Crystal record: RaSrPd2O6 (P3m1)

This crystal was modelled from RaPdO3 (P63mc; itself a constructed crystal) by replacing 50% of the Ra by Sr in an ordered pattern.

Method
Structure relaxed by r2SCAN in our DFT code. Also run on that structure: the hybrid HSE06 (our DFT code). Relaxed separately: PBEsol (our DFT code) and the machine-learned potential PET-MAD-S 1.6.

Computing times, on virtual CPUs of a shared AMD EPYC server
Method | k-points | One run
r2SCAN (our DFT code) | 5×5×5 | 57 s on 1 CPU
PBEsol (our DFT code) | 5×5×5 | 48 s on 1 CPU
r2SCAN+D3(BJ) (our DFT code) | 5×5×5 | 36 s on 1 CPU
TM (VASP) | 5×5×5 | not given
TPSSh (VASP) | 3×3×3 | not given
HSE06 (our DFT code) | 3×3×3 | 65 s on 1 CPU
HSE06+BSE (VASP) | 5×5×5 | not given
PET-MAD-S 1.6 | n/a | under 1 s on 1 CPU
One run is the wall time to compute the 10-atom cell from scratch, at fixed geometry with those k-points, plus any analysis of its bands, orbitals and charges, which differs between methods. The time of a method with +BSE in its name includes its semilocal bands and screening, but not the run whose gap it borrows.

Spin-orbit coupling is left out of the properties listed below, though the crystal holds Ra.

Structure
The crystal is trigonal, P3m1 (No. 156), with a = 5.713 Å, c = 5.328 Å. Its sites are O 3d (0.1534, 0.3068, 0.418), 3d (0.3035, 0.1518, 0.924); Pd 1a (0, 0, 0.173), 1a (0, 0, 0.674); Sr 1b (1/3, 2/3, 0.066); Ra 1c (2/3, 1/3, 0.518).

Stability
At 0 K, r2SCAN finds it unstable, with imaginary vibration at the zone centre (down to 38i cm⁻¹), though r2SCAN+D3(BJ) in our DFT code finds no imaginary vibration at the zone centre.

Properties
Property | Method and value
Band gap (eV) | r2SCAN gives 1.82, HSE06 gives 3.20, PBEsol gives 1.47
Formation energy (eV/atom) | r2SCAN gives −1.584, PBEsol gives −1.490
Volume per atom (Å³) | r2SCAN gives 15.06, PBEsol gives 14.80, PET-MAD-S 1.6 gives 14.65
Mean static permittivity | r2SCAN gives 15.5, PBEsol gives 16.1
Bulk modulus (GPa) | PBEsol gives 66, PET-MAD-S 1.6 gives 74
Harmonic-mean electron mass (m_e) | r2SCAN gives 3.284, PBEsol gives 3.220
Harmonic-mean hole mass (m_e) | PBEsol gives 2.89

In r2SCAN the gap is indirect; the valence edge is mainly O p and Pd d; the conduction edge is mainly O p and Pd d. Excitons were added by the Bethe-Salpeter equation (HSE06+BSE, in VASP), on r2SCAN bands moved rigidly to the gap of HSE06. In tests, such excitons' binding energies lay 10 to 90% above those of published calculations. The ions are held still. In a polar crystal their screening weakens the real binding, at times severalfold if it is well under 1 eV. In HSE06+BSE, the lowest direct exciton's binding energy is 1.48 eV. The binding energy counts from the smallest direct gap, and that exciton is dark or weak.